Relaxed structures: amorphous SiO2/HfO2 with an oxide layer of 75% Ba and 25% P

Each slab has the added oxide between SiO2 below and HfO2 above. Learned potentials melted, quenched and relaxed it. DFT then relaxed only its middle, for up to 12 steps.

A slab (Ba6Hf24O107P2Si24), relaxed in r2SCAN:
163
Lattice="10.5 0 0 0 10.5 0 0 0 30" pbc="T T F"
O 4.413 2.258 5.269
O 3.94 5.146 5.319
O 2.058 3.404 5.458
O 4.41 7.723 5.573
O 2.868 0.084 5.73
O 1.858 6.798 5.728
O 5.436 10.142 5.66
Si 3.628 3.621 5.803
O 9.622 7.086 5.777
O 7.02 7.79 5.935
Si 4.308 0.776 6.018
O 0.536 1.276 5.966
Si 3.434 6.524 6.055
O 0.703 9.109 6.147
Si 5.616 8.594 6.224
O 10.113 3.799 6.299
Si 0.883 2.815 6.387
O 7.891 5.193 6.408
Si 0.564 7.515 6.405
Si 8.194 6.815 6.529
Si 1.424 10.497 6.466
O 8.135 2.381 7.12
Si 8.693 3.921 7.072
O 3.928 3.719 7.392
O 4.317 1.161 7.609
O 3.536 6.479 7.665
O 5.439 8.671 7.841
O 1.507 2.741 7.903
O 0.491 7.145 8.001
O 1.609 0.13 8.088
O 6.822 0.281 8.137
O 8.406 7.182 8.109
Si 4.563 2.6 8.346
Si 7.302 1.797 8.404
O 6.127 2.892 8.444
O 8.848 4.271 8.633
Si 1.221 1.483 8.89
Si 9.74 7.282 9.048
Si 6.03 9.64 8.991
O 10.126 1.502 9.12
Si 3.819 6.583 9.207
O 4.022 2.675 9.834
O 5.182 6.045 9.769
O 9.76 8.677 9.848
O 7.752 1.867 9.931
O 7.263 9.183 9.948
O 4.792 9.967 9.953
O 9.791 6.048 10.131
O 2.656 7.092 10.102
Si 8.928 4.665 10.19
O 1.828 1.576 10.379
Si 9.259 1.79 10.459
O 7.454 5.016 10.743
Si 8.65 9.383 10.809
O 9.559 3.336 10.97
Si 3.181 2.135 11.108
O 9.273 0.359 11.249
Si 6.061 5.677 11.188
Si 4.512 9.924 11.589
Si 2.478 7.455 11.808
O 3.878 0.897 11.883
O 6.239 7.067 11.945
O 3.557 8.682 11.884
O 5.197 4.614 12.004
O 2.887 3.394 12.057
O 1.055 7.877 12.245
O 8.338 8.625 12.196
O 5.908 9.672 12.339
O 3.08 6.067 12.418
Si 3.747 4.626 12.806
Si 6.805 8.367 12.767
Ba 0.263 9.681 14.032
O 8.333 0.577 14.051
O 3.848 4.346 14.344
O 6.821 8.173 14.33
O 8.125 3.092 14.704
O 2.868 9.691 14.875
P 8.68 1.732 15.064
O 10.205 1.706 15.294
O 5.255 0.031 15.387
Hf 7.32 9.78 15.622
P 3.749 0.02 15.816
Ba 1.796 3.388 15.75
O 3.329 1.505 15.862
O 9.121 8.932 15.865
Ba 5.676 2.932 15.997
O 7.884 1.196 16.332
Ba 8.206 6.593 16.841
Ba 4.18 7.297 17.025
O 6.6 8.87 17.194
O 3.619 9.892 17.229
O 3.15 4.69 17.409
O 6.629 4.707 17.525
Ba 10.343 9.615 18.267
O 8.29 8 18.922
O 2.066 8.377 18.938
O 1.762 0.675 19.096
O 8.25 0.31 19.156
O 5.199 0.523 19.232
O 1.353 5.875 19.193
O 4.907 8.49 19.188
Hf 6.767 9.428 19.183
O 8.65 5.374 19.309
O 4.949 5.977 19.267
Hf 3.234 4.755 19.353
Hf 3.361 9.899 19.415
Hf 6.547 4.604 19.481
O 4.729 3.427 19.754
Hf 10.462 4.593 19.831
O 9.996 2.656 19.985
O 1.84 3.526 20.185
O 7.092 2.861 20.371
Hf 8.526 1.435 20.735
Hf 1.375 1.662 20.733
Hf 8.54 7.116 20.719
Hf 1.624 7.396 20.697
O 10.284 8.145 20.699
Hf 5.253 1.754 20.766
Hf 4.971 7.298 20.858
O 6.812 8.312 20.927
O 3.292 8.586 21.129
O 3.327 0.843 21.158
O 6.745 5.782 21.208
O 3.233 5.936 21.194
O 6.764 0.487 21.341
O 10.294 0.515 21.317
O 10.245 5.67 21.375
O 1.527 1.754 22.932
O 5.029 1.752 22.93
O 8.529 1.752 22.93
O 1.528 7.005 22.94
O 5.027 7.003 22.934
O 8.533 7.001 22.938
O 1.53 4.479 23.132
O 5.029 4.478 23.131
O 8.531 4.477 23.13
O 1.53 9.727 23.129
O 5.03 9.726 23.127
O 8.534 9.725 23.13
Hf 3.28 0.341 23.415
Hf 6.783 0.34 23.414
Hf 10.281 0.341 23.416
Hf 3.279 5.593 23.423
Hf 6.781 5.59 23.421
Hf 10.28 5.593 23.424
Hf 1.529 3.005 24.518
Hf 5.029 3.003 24.516
Hf 8.53 3.003 24.516
Hf 1.53 8.257 24.522
Hf 5.031 8.256 24.519
Hf 8.532 8.255 24.52
O 3.282 1.71 24.886
O 6.78 1.711 24.884
O 10.277 1.709 24.889
O 3.279 4.151 24.946
O 6.78 4.151 24.944
O 10.28 4.15 24.946
O 3.285 6.962 24.895
O 6.778 6.962 24.889
O 10.278 6.96 24.898
O 3.279 9.403 24.942
O 6.782 9.403 24.941
O 10.283 9.402 24.945

A slab (Ba6Hf24O107P2Si24), relaxed in r2SCAN:
163
Lattice="10.5 0 0 0 10.5 0 0 0 30" pbc="T T F"
O 0.461 9.756 5.254
O 0.655 1.933 5.359
O 9.621 7.134 5.449
O 3.019 0.403 5.686
O 9.746 4.379 5.753
Si 1.363 0.512 5.863
Si 9.87 8.713 5.947
O 8.379 9.39 5.937
Si 10.28 2.947 6.344
Si 9.252 5.818 6.397
O 5.738 10.232 6.366
Si 4.124 10.233 6.744
O 7.651 5.815 6.802
O 3.642 8.702 6.804
O 8.962 2.128 6.882
O 4.944 6.432 6.88
Si 7.14 9.61 6.994
O 2.16 6.698 7.343
O 0.056 8.493 7.4
O 1.25 0.537 7.479
Si 3.674 7.267 7.515
Si 6.43 6.566 7.595
O 0.745 3.134 7.659
O 6.796 8.162 7.658
O 10.139 5.967 7.753
Si 0.728 7.141 7.995
O 7.773 0.113 8.108
O 4.055 0.388 8.237
Si 8.644 1.46 8.334
Si 0.999 1.764 8.516
O 10.041 1.275 9.123
O 7.626 2.481 9.079
O 6.143 5.999 9.116
O 3.961 7.389 9.11
Si 3.149 0.315 9.551
O 2.22 1.688 9.573
O 1.008 7.22 9.576
O 2.146 9.57 9.764
Si 5.258 7.098 10.175
Si 6.855 3.227 10.268
O 5.346 3.41 10.358
Si 1.778 8.204 10.638
O 5.606 8.667 10.553
O 4.056 0.376 10.867
O 0.217 3.204 10.898
Ba 2.433 4.809 10.984
O 6.645 0.481 11.232
O 7.985 3.774 11.265
O 2.961 7.525 11.429
Si 5.326 10.026 11.426
O 5.478 6.283 11.576
O 0.654 8.657 11.705
O 8.731 9.442 11.699
Si 9.41 3.097 11.779
O 8.968 1.515 12.02
Si 7.964 0.273 12.177
Ba 1.451 1.031 12.359
Si 9.869 8.851 12.715
O 2.753 3.301 12.917
O 1.027 5.606 12.914
O 4.974 9.925 13.02
Si 5.992 6.477 13.156
O 9.764 3.537 13.298
O 6.464 8.015 13.324
O 9.331 7.506 13.397
O 7.367 5.704 13.587
O 7.416 0.014 13.688
O 10.45 9.915 13.748
Si 0.244 4.704 13.938
O 4.722 6.075 14.077
Ba 2.247 7.864 14.053
Si 6.199 9.444 14.062
P 2.607 3.113 14.422
Si 8.548 6.516 14.453
O 2.465 1.653 14.708
O 1.257 3.806 14.916
O 9.724 5.484 14.934
O 3.782 3.831 15.155
Si 4.056 5.505 15.532
O 6.06 9.331 15.616
O 2.624 6.131 15.685
O 7.96 7.217 15.739
Ba 9.977 1.043 15.861
O 3.096 9.29 15.885
Ba 5.946 2.898 16.673
O 5.101 5.55 16.715
O 7.983 1.626 17.004
P 3.075 10.278 16.998
O 1.677 0.471 17.095
O 4.274 0.739 17.05
Hf 7.216 8.515 17.119
O 8.742 9.623 17.375
Ba 1.208 5.521 17.961
O 3.15 9.657 18.473
O 3.437 4.241 18.563
O 9.534 4.2 18.622
O 6.713 7.17 18.644
O 6.343 9.758 18.6
Hf 8.068 0.673 18.752
O 10.057 1.436 18.787
O 6.573 4.507 18.792
O 3.244 6.976 18.751
O 9.679 7.011 18.768
O 6.279 1.804 18.929
Hf 4.77 5.642 18.978
Hf 1.303 0.603 19.204
O 2.999 1.665 19.161
Hf 4.721 0.519 19.268
Hf 8.256 5.589 19.262
O 1.097 9.346 20.022
O 8.372 9.441 20.158
Hf 9.959 3.082 20.305
O 1.214 4.115 20.256
Hf 2.962 8.13 20.285
Hf 3.018 3.281 20.371
Hf 9.962 8.127 20.374
Hf 6.508 8.4 20.364
Hf 6.489 3.175 20.462
O 4.685 9.481 20.56
O 8.198 1.743 20.666
O 4.785 4.354 20.657
O 4.867 6.974 20.732
O 8.261 4.295 20.811
O 1.116 1.66 20.887
O 4.8 1.768 20.902
O 1.279 7.026 20.852
O 8.159 6.965 20.874
O 2.988 2.882 22.493
O 6.49 2.883 22.493
O 9.991 2.881 22.495
O 2.991 8.132 22.491
O 6.494 8.134 22.49
O 9.994 8.134 22.489
O 2.99 0.355 22.686
O 6.493 0.357 22.687
O 9.991 0.354 22.689
O 2.991 5.606 22.688
O 6.489 5.605 22.688
O 9.988 5.605 22.69
Hf 1.24 1.469 22.977
Hf 4.742 1.47 22.975
Hf 8.242 1.471 22.978
Hf 1.24 6.719 22.973
Hf 4.74 6.721 22.974
Hf 8.238 6.719 22.976
Hf 2.99 4.133 24.078
Hf 6.488 4.133 24.078
Hf 9.989 4.133 24.079
Hf 2.99 9.383 24.075
Hf 6.492 9.384 24.075
Hf 9.991 9.381 24.076
O 1.24 2.837 24.45
O 4.74 2.837 24.448
O 1.24 8.088 24.444
O 4.743 8.089 24.445
O 8.241 8.088 24.446
O 1.241 0.029 24.503
O 4.74 0.029 24.5
O 8.24 0.03 24.505
O 8.242 2.838 24.45
O 1.24 5.279 24.501
O 4.74 5.279 24.502
O 8.237 5.279 24.504

A slab (Ba6Hf24O107P2Si24), relaxed in r2SCAN:
163
Lattice="10.5 0 0 0 10.5 0 0 0 30" pbc="T T F"
O 3.448 8.718 5.237
O 0.634 7.739 5.391
O 6.03 9.548 5.367
O 8.596 8.468 5.725
O 4.009 0.845 5.833
Si 4.506 9.771 5.948
O 7.993 0.663 5.998
Si 2.166 7.961 5.963
O 9.42 3.087 6.117
Si 7.485 9.611 6.139
O 9.349 5.873 6.208
O 2.666 6.396 6.189
O 3.148 3.468 6.3
Si 9.773 7.464 6.281
O 10.472 0.589 6.383
Si 9.185 1.55 6.676
Si 3.411 1.947 6.896
Si 9.834 4.478 6.922
Si 2.521 4.906 6.897
O 0.948 4.583 7.071
O 1.863 9.152 7.077
Si 1.078 0.036 7.438
O 4.611 9.432 7.546
O 2.069 1.305 7.554
O 7.209 9.273 7.702
O 10.144 7.732 7.858
O 4.399 2.02 8.193
O 8.902 1.745 8.276
O 3.348 5.159 8.254
O 9.188 4.302 8.41
Si 5.838 8.989 8.5
O 0.243 10.16 8.778
O 5.655 7.423 8.889
Si 8.412 2.981 9.153
Si 10.072 8.726 9.236
Si 5.455 1.513 9.352
O 6.801 2.567 9.412
O 5.829 10.412 9.431
Si 3.429 5.362 9.868
O 8.631 9.012 9.993
O 2.208 6.335 10.222
O 7.47 5.725 10.307
Si 6.197 6.651 10.254
O 1.577 1.984 10.42
O 0.387 7.983 10.431
O 9.342 2.866 10.5
O 3.126 3.966 10.59
O 4.806 5.851 10.566
O 4.488 1.726 10.66
Si 3.059 2.444 11.017
Si 0.156 2.147 11.193
Si 1.838 7.623 11.156
O 6.441 8.003 11.203
O 2.895 8.761 11.242
Si 7.704 9.089 11.37
Ba 9.641 5.579 11.61
O 7.127 10.397 12.028
O 10.28 0.832 12.071
O 0.302 3.114 12.545
O 8.674 8.247 12.479
O 3.045 2.228 12.596
O 1.45 6.9 12.614
Ba 4.529 9.218 12.986
Si 10.377 1.748 13.492
Ba 6.628 2.137 13.549
O 8.301 6.218 13.873
P 8.195 7.724 13.873
Si 2.79 1.856 14.14
Si 1.972 6.885 14.207
O 1.234 1.274 14.291
O 9.037 1.904 14.256
O 6.857 8.266 14.319
O 5.241 4.154 14.463
O 3.086 5.728 14.468
O 3.85 0.762 14.623
O 2.528 8.317 14.605
O 9.27 8.316 14.885
O 2.755 3.198 15.022
O 0.604 6.41 15.024
Si 3.821 4.424 15.149
Si 10.118 7.301 15.934
Ba 6.696 5.61 16.176
O 7.243 2.066 16.265
Ba 1.968 10.141 16.366
Ba 7.214 9.674 16.599
O 4.095 4.586 16.763
O 0.419 8.272 16.934
O 9.046 6.722 16.989
O 9.511 1.151 17.103
P 8.416 2.261 17.188
O 5.432 7.889 17.164
O 8.915 3.725 17.318
O 7.956 1.894 18.663
O 3.003 2.402 18.681
Hf 4.265 4.33 18.728
O 5.991 5.529 18.724
O 3.329 9.67 18.721
O 0.711 6.048 18.797
Hf 10.052 7.836 18.789
O 5.848 9.991 18.844
O 3.475 6.289 18.88
Hf 4.621 7.978 18.874
O 0.595 9.777 18.908
O 5.51 2.633 18.968
O 0.171 2.634 19.107
Hf 9.825 4.565 19.134
O 8.554 9.315 19.085
Hf 9.715 0.763 19.311
Hf 4.341 0.948 19.286
O 8.748 6.45 19.6
O 8.233 4.115 20.286
Hf 1.779 2.628 20.369
Hf 6.945 2.574 20.412
O 2.965 4.329 20.378
Hf 6.996 5.852 20.367
Hf 2.03 6.189 20.381
Hf 1.937 9.591 20.437
Hf 7.052 9.751 20.407
O 6.071 7.819 20.547
O 3.005 0.874 20.747
O 0.501 7.881 20.726
O 3.09 7.954 20.683
O 8.27 0.848 20.778
O 0.501 0.838 20.913
O 5.688 0.853 20.911
O 0.478 4.434 20.861
O 5.751 4.277 20.958
O 1.64 2.603 22.533
O 6.89 2.593 22.534
O 1.643 6.091 22.528
O 6.892 6.095 22.531
O 1.642 9.594 22.532
O 6.893 9.589 22.533
O 4.365 2.592 22.727
O 9.613 2.597 22.724
O 4.367 6.092 22.724
O 9.616 6.095 22.721
O 4.367 9.591 22.724
O 9.618 9.598 22.726
Hf 0.231 0.848 23.017
Hf 5.481 0.842 23.017
Hf 0.233 4.346 23.014
Hf 5.482 4.344 23.016
Hf 0.234 7.843 23.012
Hf 5.485 7.842 23.017
Hf 2.897 2.594 24.115
Hf 8.147 2.594 24.117
Hf 2.898 6.091 24.112
Hf 8.15 6.093 24.114
Hf 2.898 9.591 24.114
Hf 8.148 9.592 24.116
O 1.604 0.849 24.486
O 4.044 0.84 24.539
O 6.854 0.843 24.487
O 9.295 0.845 24.542
O 1.605 4.349 24.49
O 4.047 4.342 24.54
O 6.856 4.346 24.487
O 9.297 4.344 24.54
O 1.606 7.843 24.484
O 4.047 7.841 24.541
O 6.857 7.844 24.49
O 9.298 7.842 24.537

A slab (Ba6Hf24O107P2Si24), relaxed in r2SCAN:
163
Lattice="10.5 0 0 0 10.5 0 0 0 30" pbc="T T F"
O 6.463 9.793 5.343
O 0.962 0.732 5.396
O 8.982 10.395 5.404
O 3.79 0.089 5.625
O 9.45 2.54 5.645
O 8.366 7.775 5.581
O 7.145 3.904 5.724
Si 7.912 9.303 5.922
Si 9.97 1.032 6.004
O 9.337 5.275 5.954
O 4.889 5.607 6.027
O 4.597 8.189 6.071
Si 5.062 9.721 6.181
Si 2.286 0.317 6.261
O 4.737 3.018 6.267
Si 8.681 3.822 6.292
Si 5.747 4.28 6.458
Si 9.066 6.73 6.636
Si 4.341 6.861 6.932
O 0.046 7.358 6.966
O 1.889 9.407 6.972
O 2.49 1.681 7.134
O 2.732 6.909 7.277
Si 3.699 2.698 7.457
Si 1.471 7.931 7.53
O 9.979 0.842 7.62
O 7.829 9.237 7.556
O 5.452 10.163 7.72
O 8.748 3.639 7.911
O 8.011 6.479 7.895
O 3.157 4.156 7.997
O 6.177 4.528 8.009
O 5.326 6.929 8.242
O 0.675 4.201 8.636
Si 6.609 5.971 8.616
Si 6.807 9.943 8.61
O 4.516 2.015 8.675
Si 9.322 0.731 9.087
O 7.68 0.753 9.052
O 1.182 8.298 9.082
Si 9.728 3.691 9.169
Si 2.165 4.079 9.274
O 9.764 2.178 9.817
O 9.823 9.918 9.825
O 2.41 2.589 10.034
O 6.282 9.276 9.992
Si 3.84 1.684 10.083
O 3.812 0.03 10.248
O 6.74 5.849 10.216
O 9.334 4.777 10.295
O 2.448 5.279 10.296
Si 0.47 8.691 10.549
O 9.759 7.509 10.757
Si 4.962 9.554 10.949
O 4.718 2.25 11.29
Si 9.667 5.998 11.331
O 1.735 7.755 11.344
O 4.497 8.097 11.428
Si 2.015 6.209 11.569
Si 6.93 5.424 11.784
O 0.447 9.695 11.903
O 7.01 3.833 12.011
O 0.567 5.558 12.072
Ba 0.626 1.802 12.231
O 5.523 10.419 12.221
O 8.36 6.071 12.288
Si 4.734 1.34 12.671
O 3.195 6.123 12.671
O 5.81 6.16 12.679
Ba 8.405 9.386 12.66
Si 4.512 7.147 12.808
O 8.298 1.567 12.975
O 3.233 1.078 13.097
Si 7.27 2.779 13.261
O 5.78 2.114 13.637
Ba 2.1 9.168 13.941
O 4.4 8.069 14.069
O 0.411 0.973 14.554
O 7.715 3.65 14.551
O 9.077 8.401 15.244
O 2.581 0.609 15.833
P 1.091 0.851 15.934
Ba 8.259 1.26 16.081
Ba 3.342 3.461 16.189
Hf 6.889 4.678 16.177
O 8.174 6.314 16.313
O 5.319 5.694 16.355
P 9.205 7.439 16.416
O 5.936 2.89 16.491
O 0.4 10.109 16.549
O 0.09 6.768 16.628
O 0.759 2.155 16.705
Ba 4.916 9.593 17.348
O 9.039 8.235 17.815
O 6.744 0.918 18.19
O 4.011 1.444 18.172
O 1.602 4.343 18.221
O 6.931 4.508 18.198
O 3.829 7.42 18.183
O 6.508 7.822 18.283
O 9.379 1.015 18.373
O 4.308 4.307 18.416
O 9.601 4.292 18.388
Hf 5.659 2.63 18.54
Hf 5.44 6.168 18.538
Hf 0.384 5.975 18.625
Hf 0.046 9.685 18.55
Hf 0.327 2.603 18.798
O 1.168 8.075 18.878
O 1.373 0.563 18.995
Hf 7.834 7.961 19.82
Hf 7.965 0.837 19.887
Hf 3.087 1.045 19.9
Hf 2.959 4.365 19.903
Hf 8.175 4.451 19.883
Hf 2.912 7.731 19.886
O 7.041 2.7 20.057
O 1.737 5.999 20.13
O 6.932 6.117 20.122
O 9.506 6.227 20.135
O 3.756 9.622 20.149
O 1.798 2.705 20.165
O 6.935 9.656 20.228
O 9.482 9.589 20.253
O 4.36 2.659 20.395
O 9.56 2.676 20.385
O 4.271 6.135 20.35
O 3.113 0.9 22.012
O 8.366 0.906 21.998
O 3.114 4.39 22.019
O 8.366 4.402 21.998
O 3.116 7.888 22.011
O 8.368 7.9 21.995
O 0.391 0.902 22.207
O 5.637 0.902 22.195
O 0.392 4.4 22.21
O 5.639 4.4 22.201
O 0.394 7.903 22.202
O 5.64 7.898 22.192
Hf 4.519 2.65 22.497
Hf 9.775 2.652 22.489
Hf 4.521 6.148 22.496
Hf 9.777 6.152 22.486
Hf 4.523 9.649 22.489
Hf 9.778 9.652 22.487
Hf 1.859 0.898 23.598
Hf 7.107 0.903 23.58
Hf 1.857 4.397 23.603
Hf 7.11 4.403 23.583
Hf 1.858 7.897 23.596
Hf 7.11 7.902 23.578
O 8.398 6.156 23.95
O 8.398 9.653 23.948
O 0.707 2.65 24.027
O 3.15 2.643 23.976
O 5.958 2.652 24.017
O 8.397 2.656 23.955
O 3.149 6.147 23.971
O 0.706 6.152 24.023
O 5.959 6.155 24.017
O 0.707 9.65 24.024
O 3.15 9.644 23.959
O 5.959 9.652 24.01

A slab (Ba6Hf24O107P2Si24), relaxed in r2SCAN:
163
Lattice="10.5 0 0 0 10.5 0 0 0 30" pbc="T T F"
O 3.967 4.629 5.247
O 3.258 1.998 5.483
O 1.226 3.705 5.539
O 4.621 7.228 5.58
Si 2.859 3.557 5.842
O 6.643 5.344 5.91
Si 5.016 5.669 5.994
O 6.356 9.007 6.245
O 9.648 1.973 6.311
O 9.304 4.615 6.29
O 8.404 7.239 6.348
O 3.869 9.921 6.299
Si 10.417 3.417 6.521
Si 4.815 8.59 6.514
O 8.76 9.915 6.472
Si 3.644 0.997 6.729
Si 8.084 5.656 6.675
Si 7.81 8.662 6.877
Si 8.967 0.831 7.26
O 5.014 1.647 7.318
O 2.965 3.715 7.454
O 4.716 5.544 7.572
O 7.546 1.38 7.818
O 2.458 1.23 7.872
O 0.539 3.223 8.04
O 4.599 8.04 8.044
O 2.336 6.853 8.228
O 8.011 5.58 8.304
Si 2.073 2.758 8.406
Si 6.07 1.26 8.465
Si 3.93 6.607 8.47
O 7.625 8.585 8.51
O 9.85 0.458 8.554
O 5.637 10.237 8.834
O 10.43 6.488 9.028
O 0.984 8.976 9.119
Si 1.239 7.369 9.346
Si 9.07 5.771 9.573
Si 6.735 9.355 9.606
Si 0.325 10.32 9.662
O 5.597 2.131 9.785
O 2.387 3.226 9.89
O 4.336 6.188 9.979
O 7.51 0.065 10.322
O 1.393 0.879 10.258
O 9.519 4.412 10.331
O 8.343 6.709 10.695
O 6.264 8.347 10.774
O 1.716 7.106 10.863
Si 1.935 2.186 11.044
O 9.915 9.977 10.951
O 8.984 2.027 11.085
Si 8.69 0.484 11.301
Si 4.969 2.341 11.289
Si 4.678 5.558 11.421
O 4.877 3.962 11.471
Si 9.694 3.406 11.612
Si 7.154 7.263 11.618
O 3.388 1.788 11.665
O 0.775 2.902 11.906
O 6.102 6.11 12.035
O 3.526 6.005 12.442
Si 2.006 6.654 12.421
O 5.767 1.639 12.457
O 8.332 0.071 12.806
O 9.013 3.908 12.945
O 7.721 7.99 12.969
O 0.988 5.722 13.152
O 2.227 8.073 13.258
Si 8.665 9.19 13.549
O 10.165 8.685 13.644
Ba 4.115 10.268 13.572
Ba 6.833 3.338 14.139
Si 1.159 8.703 14.374
O 1.693 10.191 14.631
Ba 10.472 4.383 15
O 8.751 1.676 15.109
O 8.188 9.64 15.068
O 1.102 7.868 15.75
P 7.973 0.591 15.778
O 6.472 0.826 15.822
O 3.916 1.299 15.806
O 5.002 8.917 15.852
O 7.961 4.828 15.963
O 1.851 2.661 16.408
Ba 3.407 6.973 16.587
P 3.267 2.344 16.769
O 4.2 3.545 16.981
Ba 7.992 7.896 17.009
Ba 0.842 0.006 17.111
Hf 4.798 10.332 17.115
O 8.539 0.265 17.18
Hf 7.962 4.53 17.872
O 9.372 6.067 18.042
O 3.321 9.159 17.998
O 3.374 1.421 18.092
O 9.33 3.104 18.259
O 6.701 2.796 18.355
O 6.088 5.318 18.37
O 6.185 0.102 18.57
Hf 7.934 1.299 19.006
O 6.372 7.947 18.956
O 9.831 8.575 18.991
Hf 4.966 3.632 19.056
O 2.824 6.67 19.108
O 2.905 3.607 19.341
O 9.97 1.01 19.357
Hf 9.753 6.63 19.925
Hf 2.914 8.613 19.916
O 8.195 5.127 20.044
O 1.627 10.242 19.998
Hf 9.986 3.215 20.131
Hf 2.928 1.421 20.215
O 0.567 5.008 20.201
Hf 6.4 6.287 20.183
Hf 6.123 9.431 20.278
O 4.205 10.199 20.334
Hf 2.626 5.251 20.407
Hf 10.071 9.854 20.447
O 7.99 10.25 20.397
O 4.739 5.05 20.495
O 4.689 2.321 20.655
O 8.235 2.459 20.725
O 1.193 2.368 20.81
O 8.078 7.568 20.816
O 1.046 7.784 20.773
O 4.745 7.77 20.798
O 2.881 1.01 22.373
O 6.378 1.012 22.371
O 9.877 1.01 22.368
O 2.881 6.261 22.371
O 6.374 6.261 22.373
O 9.879 6.259 22.369
O 2.882 3.537 22.564
O 6.376 3.538 22.566
O 9.881 3.535 22.564
O 2.882 8.787 22.565
O 6.377 8.789 22.563
O 9.879 8.787 22.564
Hf 1.131 2.421 22.852
Hf 4.629 2.42 22.856
Hf 8.128 2.422 22.853
Hf 1.129 7.673 22.85
Hf 4.63 7.67 22.854
Hf 8.128 7.673 22.853
Hf 2.881 5.007 23.955
Hf 6.378 5.006 23.957
Hf 9.881 5.007 23.952
Hf 2.882 10.256 23.956
Hf 6.38 10.258 23.955
Hf 9.88 10.26 23.953
O 1.126 1.053 24.325
O 4.633 1.051 24.331
O 8.132 1.052 24.328
O 1.127 6.301 24.322
O 4.629 6.3 24.329
O 8.131 6.298 24.323
O 1.133 3.859 24.379
O 4.628 3.857 24.386
O 8.129 3.857 24.379
O 1.132 9.111 24.377
O 4.63 9.108 24.382
O 8.129 9.109 24.379

A slab (Ba6Hf24O107P2Si24), relaxed in r2SCAN:
163
Lattice="10.5 0 0 0 10.5 0 0 0 30" pbc="T T F"
O 2.502 4.258 5.146
O 5.231 5.897 5.368
O 10.445 3.09 5.564
Si 3.899 4.96 5.795
O 7.493 2.953 5.99
O 7.966 6.501 6.025
O 4.702 3.563 6.123
Si 1.437 3.488 6.159
Si 9.06 3.06 6.505
Si 6.396 6.218 6.512
O 0.376 6.528 6.538
O 2.119 2.193 6.823
O 3.147 6.063 6.768
Si 6.14 3.351 6.872
Si 9.309 6.097 6.908
O 9.16 4.525 7.149
O 6.425 4.864 7.449
O 5.918 7.503 7.368
O 9.197 1.808 7.538
O 1.319 4.409 7.519
Si 1.668 5.991 7.458
O 5.834 2.175 7.942
O 5.696 10.062 8.106
O 3.481 0.656 8.188
Si 2.323 1.757 8.376
O 9.209 6.753 8.356
Si 6.169 8.598 8.527
Si 5.029 0.92 8.606
O 7.749 8.847 8.719
O 0.892 1.212 8.897
O 1.892 6.64 8.938
Si 9.854 1.72 9.021
O 2.988 2.778 9.48
Si 8.748 7.808 9.46
O 9.679 3.181 9.663
O 5.553 8.085 9.93
O 9.151 0.621 10.01
O 10.033 8.65 9.983
O 5.063 1.262 10.2
Si 1.792 6.231 10.527
O 0.569 5.195 10.588
O 7.896 7.146 10.667
Si 3.887 2.281 10.758
Si 9.922 9.979 10.907
Si 10.309 3.855 10.993
O 3.181 5.538 10.97
Si 6.35 7.335 11.191
O 0.83 0.087 11.382
O 5.745 5.838 11.368
O 4.632 3.466 11.524
O 0.868 2.767 11.564
O 1.524 7.394 11.635
O 3.034 1.352 11.748
Si 4.438 5.051 11.854
Si 1.454 1.371 12.118
O 9.194 4.194 12.09
Ba 6.728 0.371 12.24
O 9.035 9.54 12.201
O 6.129 8.23 12.483
O 8.565 1.759 12.96
Si 1.004 7.503 13.214
O 9.873 7.179 13.331
Si 8.863 3.234 13.368
O 4.246 5.247 13.451
Si 9.568 8.817 13.611
O 0.71 9.108 13.605
O 1.323 1.398 13.718
Ba 4.126 8.541 14.034
O 5.123 0.488 14.144
O 2.082 3.967 14.113
O 7.595 3.982 14.123
O 2.041 6.962 14.26
O 10.109 3.337 14.424
Si 1.108 2.749 14.592
Si 3.484 4.54 14.726
O 8.674 9.088 14.868
O 4.262 3.253 15.363
P 7.26 4.074 15.655
O 6.135 5.113 15.741
Hf 4.993 1.396 15.773
O 1.307 2.486 16.145
O 6.784 2.688 16.137
O 3.334 5.477 16.054
Ba 7.679 7.195 16.279
O 8.507 4.536 16.399
O 3.332 0.592 16.463
O 5.025 8.474 16.531
O 6.388 0.062 16.813
Ba 0.618 4.882 17.125
Hf 4.677 4.682 17.474
Ba 2.42 8.297 17.459
Ba 8.739 1.384 17.566
P 5.694 9.405 17.572
Hf 2.137 1.548 17.815
O 0.868 0.04 18.203
O 3.935 2.97 18.251
O 6.385 5.167 18.32
O 6.697 8.472 18.304
O 0.668 2.793 18.533
O 4.699 10.075 18.504
O 3.624 5.652 18.818
O 0.418 8.123 19.185
O 7.401 2.843 19.348
O 0.17 5.149 19.537
O 2.81 1.203 19.746
O 3.551 8.238 19.674
O 7.615 10.393 19.671
O 8.438 6.623 20.044
Hf 7.154 4.983 20.121
Hf 0.246 10.048 20.114
O 9.781 1.345 20.356
Hf 3.916 2.829 20.384
Hf 0.201 3.274 20.41
Hf 7.288 8.317 20.379
Hf 3.914 10.079 20.426
Hf 3.83 6.579 20.602
O 5.946 6.64 20.61
Hf 0.083 6.825 20.606
O 5.245 1.315 20.728
Hf 7.296 1.497 20.692
O 2.138 3.634 21.006
O 5.418 4.09 20.988
O 9.222 8.962 21.045
O 8.914 4.041 21.091
O 1.949 6.441 21.135
O 5.609 9.234 21.12
O 1.949 9.689 21.078
O 0.291 2.616 22.654
O 3.788 2.616 22.655
O 7.29 2.619 22.654
O 0.292 7.867 22.656
O 3.789 7.867 22.657
O 7.293 7.868 22.657
O 7.296 5.145 22.848
O 7.295 10.393 22.848
O 0.296 5.144 22.851
O 3.795 5.143 22.851
O 0.294 10.392 22.85
O 3.794 10.392 22.851
Hf 2.045 4.028 23.14
Hf 5.545 4.029 23.138
Hf 9.045 4.03 23.138
Hf 2.044 9.279 23.142
Hf 5.544 9.28 23.14
Hf 9.044 9.28 23.141
Hf 0.295 1.365 24.238
Hf 3.795 1.365 24.239
Hf 7.295 1.366 24.237
Hf 0.297 6.615 24.241
Hf 3.797 6.613 24.241
Hf 7.296 6.614 24.24
O 2.041 2.658 24.613
O 5.542 2.659 24.61
O 9.042 2.659 24.61
O 2.042 7.908 24.616
O 5.542 7.909 24.612
O 9.044 7.909 24.614
O 2.045 0.217 24.665
O 5.546 0.218 24.663
O 9.044 0.218 24.664
O 2.047 5.466 24.666
O 5.547 5.468 24.664
O 9.046 5.468 24.664
